Relaxed structures: Cc Cu2GeS3(010) on Fd-3m La2Zr2O7(110)

2 cells of Cu2GeS3(010) on 1 of La2Zr2O7(110), with [101] along [1-10]; the film is strained by +3.3% and +2.5% in the plane and −2.1% along its normal. The learned potential PET-MAD placed the film on the substrate, for up to three pairs of terminations. DFT then relaxed up to 6 Å on each side of the interface, with the rest of the substrate held and the rest of the film rigid, and the same atoms of each slab alone.

The interface (32 Cu, 16 Ge, 20 La, 70 O, 48 S and 20 Zr atoms), relaxed in r2SCAN+rVV10:
206
Lattice="7.6252 0 0 0 10.7837 0 0 0 56" pbc="T T F"
O 1.7 8.136 7.383
O 5.925 8.134 7.389
La 3.809 9.623 7.612
Zr 0 9.255 7.709
O 1.493 0.008 7.936
O 6.132 0.007 7.935
O 3.814 0.68 9.257
La 1.927 6.744 9.389
La 5.697 6.744 9.384
O 3.81 8.34 9.423
O 0 2.134 9.478
O 3.813 5.228 9.467
O 0 5.549 9.536
O 0.003 8.571 9.542
Zr 1.81 1.202 9.552
Zr 5.815 1.199 9.552
O 2.254 2.711 10.929
O 5.368 2.712 10.925
O 1.597 10.747 11.075
O 6.027 10.748 11.076
Zr 3.811 4.118 11.235
La 7.624 4.053 11.23
La 3.812 9.314 11.465
Zr 0 9.361 11.456
O 2.242 5.39 11.739
O 5.381 5.387 11.744
O 1.597 8.108 11.717
O 6.028 8.105 11.713
O 3.813 0 13.274
La 1.906 1.348 13.274
La 5.719 1.348 13.274
O 0 2.696 13.274
O 3.813 3.158 13.274
O 0 5.854 13.274
Zr 1.906 6.74 13.274
Zr 5.719 6.74 13.274
O 3.813 7.626 13.274
O 0 10.322 13.274
O 2.233 5.392 14.854
O 5.392 5.392 14.854
O 1.579 8.088 14.854
O 6.046 8.088 14.854
La 0 4.044 15.181
Zr 3.813 4.044 15.181
Zr 0 9.436 15.181
La 3.813 9.436 15.181
O 1.579 0 15.508
O 6.046 0 15.508
O 2.233 2.696 15.508
O 5.392 2.696 15.508
O 3.813 0.462 17.087
Zr 1.906 1.348 17.087
Zr 5.719 1.348 17.087
O 0 2.234 17.087
O 3.813 4.93 17.087
O 0 5.392 17.087
La 1.906 6.74 17.087
La 5.719 6.74 17.087
O 3.813 8.088 17.087
O 0 8.55 17.087
O 1.579 0 18.667
O 6.046 0 18.667
O 2.233 2.696 18.667
O 5.392 2.696 18.667
La 0 4.044 18.993
Zr 3.813 4.044 18.993
Zr 0 9.436 18.993
La 3.813 9.436 18.993
O 2.233 5.392 19.32
O 5.392 5.392 19.32
O 1.579 8.088 19.32
O 6.046 8.088 19.32
O 3.813 0 20.9
La 1.906 1.348 20.9
La 5.719 1.348 20.9
O 0 2.696 20.9
O 3.813 3.158 20.9
O 0 5.854 20.9
Zr 1.906 6.74 20.9
Zr 5.719 6.74 20.9
O 3.813 7.626 20.9
O 0 10.322 20.9
O 5.368 5.404 22.439
O 2.235 5.413 22.468
O 1.577 8.096 22.471
O 6.051 8.116 22.455
La 3.825 9.284 22.705
Zr -0.001 9.377 22.779
Zr 3.809 4.102 22.897
La 7.613 4.077 22.888
O 5.419 2.738 23.149
O 1.643 10.763 23.08
O 5.996 10.778 23.106
O 2.211 2.722 23.156
Zr 1.825 1.253 24.593
Zr 5.793 1.31 24.587
O 7.616 5.536 24.621
O 3.81 5.153 24.681
La 1.945 6.658 24.72
O 3.795 8.232 24.737
O 0.014 8.548 24.711
O 0.006 2.165 24.753
La 5.674 6.668 24.875
O 3.812 0.963 25.024
O 1.557 10.583 25.994
O 6.067 10.685 26.037
Zr 7.545 9.396 26.527
La 3.839 9.699 26.564
O 5.901 8.17 26.882
O 1.673 8.075 27.075
S 3.714 5.9 28.346
Ge 5.801 1.958 28.451
S 7.618 5.788 28.492
Ge 1.81 7.059 28.549
Cu 5.696 7.079 28.545
S 7.575 0.437 28.685
S 3.881 0.685 28.81
Cu 1.835 1.511 29.067
Cu 3.895 4.575 30.205
Cu 7.59 4.504 30.339
S 1.899 8.55 30.272
S 5.727 3.241 30.358
S 1.92 3.338 30.391
S 5.718 8.553 30.356
Cu 3.818 9.805 30.355
Cu 0.007 9.813 30.455
Ge 1.791 1.905 32.102
S 3.8 5.896 32.141
Cu 1.948 7.25 32.143
Ge 5.577 7.237 32.132
S 7.622 0.536 32.185
S 3.795 0.558 32.173
Cu 5.765 1.863 32.16
S 7.602 5.977 32.178
S 5.719 3.228 34.001
S 1.87 3.271 33.994
Cu 3.828 4.562 33.994
Ge 7.491 4.58 34.029
S 1.906 8.62 34.001
S 5.683 8.663 33.994
Cu 0.015 9.954 33.994
Ge 3.678 9.972 34.029
S 3.795 0.535 35.789
S 7.606 0.533 35.836
Cu 1.896 1.826 35.807
Cu 5.708 1.829 35.818
S 3.793 5.925 35.836
S 7.608 5.927 35.789
Cu 1.895 7.221 35.818
Cu 5.709 7.218 35.807
S 1.901 3.226 37.623
S 5.683 3.274 37.631
Cu 0.012 4.562 37.63
Ge 3.674 4.578 37.596
S 5.714 8.618 37.623
S 1.871 8.666 37.631
Cu 3.824 9.954 37.63
Ge 7.486 9.97 37.596
S 3.813 0.532 39.469
S 7.589 0.575 39.463
Cu 1.921 1.866 39.462
Ge 5.584 1.885 39.498
S 0 5.924 39.469
S 3.776 5.967 39.463
Ge 1.772 7.276 39.498
Cu 5.734 7.258 39.462
S 1.887 3.229 41.304
S 5.702 3.231 41.257
Cu 3.803 4.522 41.275
Cu 7.614 4.525 41.286
S 1.889 8.623 41.257
S 5.7 8.621 41.304
Cu 3.802 9.917 41.286
Cu 7.615 9.914 41.275
S 7.62 0.53 43.091
S 3.777 0.578 43.099
Ge 1.767 1.882 43.064
Cu 5.731 1.867 43.098
S 3.808 5.922 43.091
S 7.59 5.97 43.099
Cu 1.918 7.258 43.098
Ge 5.58 7.274 43.064
S 5.719 3.227 44.928
S 1.863 3.273 44.93
S 1.906 8.619 44.928
S 5.675 8.665 44.93
Cu 3.83 4.565 44.957
Ge 7.489 4.593 44.969
Cu 0.018 9.957 44.957
Ge 3.676 9.985 44.969
S 3.8 0.55 46.722
S 7.613 5.942 46.722
S 7.59 0.561 46.816
Cu 1.884 1.852 46.773
Cu 5.702 1.888 46.805
S 3.777 5.953 46.816
Cu 5.697 7.244 46.773
Cu 1.889 7.28 46.805
Cu 7.593 4.108 48.043
Cu 3.781 9.5 48.043
Ge 3.8 4.169 48.09
Ge 7.612 9.56 48.09
S 1.944 3.193 48.669
S 5.639 3.206 48.727
S 1.827 8.598 48.727
S 5.757 8.585 48.669

The strained slab of Cc Cu2GeS3(010) alone (32 Cu, 16 Ge and 48 S atoms), relaxed in r2SCAN+rVV10:
96
Lattice="7.6252 0 0 0 10.7837 0 0 0 33.6" pbc="T T F"
S 7.554 0.468 6.634
S 3.741 5.859 6.634
S 3.826 0.454 6.688
S 0.013 5.846 6.689
Cu 1.868 1.378 7.28
Ge 5.699 1.424 7.283
Ge 1.886 6.815 7.284
Cu 5.681 6.77 7.28
S 5.675 3.229 8.538
Cu 3.775 4.535 8.525
S 1.862 8.621 8.538
Cu 7.587 9.927 8.524
S 1.889 3.199 8.628
Cu 7.608 4.489 8.552
S 5.702 8.591 8.628
Cu 3.796 9.881 8.551
S 3.766 0.542 10.416
S 7.615 0.489 10.416
Cu 5.74 1.837 10.377
Ge 1.76 1.851 10.386
S 3.803 5.881 10.416
S 7.578 5.934 10.416
Cu 1.928 7.229 10.376
Ge 5.573 7.242 10.386
S 1.871 3.232 12.249
Cu 3.829 4.523 12.249
S 5.684 8.624 12.249
Cu 0.016 9.915 12.249
S 5.72 3.189 12.255
Ge 7.492 4.542 12.284
S 1.907 8.581 12.255
Ge 3.679 9.933 12.284
S 3.796 0.497 14.043
S 7.609 5.888 14.043
S 7.607 0.494 14.09
Cu 1.898 1.787 14.061
Cu 5.709 1.79 14.072
S 3.795 5.886 14.09
Cu 1.896 7.182 14.072
Cu 5.71 7.179 14.061
S 1.903 3.187 15.877
S 5.684 3.235 15.885
Cu 0.013 4.524 15.884
Ge 3.675 4.539 15.85
S 1.872 8.627 15.885
S 5.715 8.579 15.877
Cu 3.825 9.915 15.884
Ge 7.487 9.931 15.85
S 3.814 0.493 17.723
S 7.59 0.536 17.717
Cu 1.922 1.827 17.717
S 0.001 5.885 17.723
S 3.778 5.928 17.717
Cu 5.735 7.219 17.717
Ge 5.585 1.846 17.752
Ge 1.773 7.237 17.752
S 5.703 3.192 19.512
Cu 3.804 4.483 19.53
Cu 7.615 4.486 19.54
S 1.89 8.584 19.512
Cu 3.803 9.878 19.54
Cu 7.617 9.875 19.53
S 1.888 3.19 19.559
S 5.701 8.582 19.559
S 7.622 0.492 21.346
Ge 1.768 1.843 21.318
S 3.809 5.883 21.346
Ge 5.581 7.235 21.318
S 3.778 0.539 21.353
Cu 5.732 1.828 21.352
S 7.591 5.931 21.353
Cu 1.919 7.22 21.352
S 1.864 3.234 23.185
S 5.72 3.188 23.182
Cu 3.832 4.526 23.212
Ge 7.49 4.554 23.224
S 1.907 8.58 23.182
S 5.676 8.626 23.185
Cu 0.019 9.918 23.212
Ge 3.677 9.946 23.224
S 3.801 0.511 24.976
Cu 1.885 1.813 25.028
S 7.614 5.903 24.976
Cu 5.698 7.205 25.028
S 7.591 0.522 25.071
Cu 5.703 1.849 25.06
S 3.778 5.914 25.071
Cu 1.89 7.241 25.06
Ge 3.801 4.13 26.345
Cu 7.594 4.069 26.297
Cu 3.782 9.461 26.297
Ge 7.613 9.522 26.345
S 1.946 3.154 26.923
S 5.758 8.546 26.923
S 5.64 3.167 26.981
S 1.828 8.559 26.981
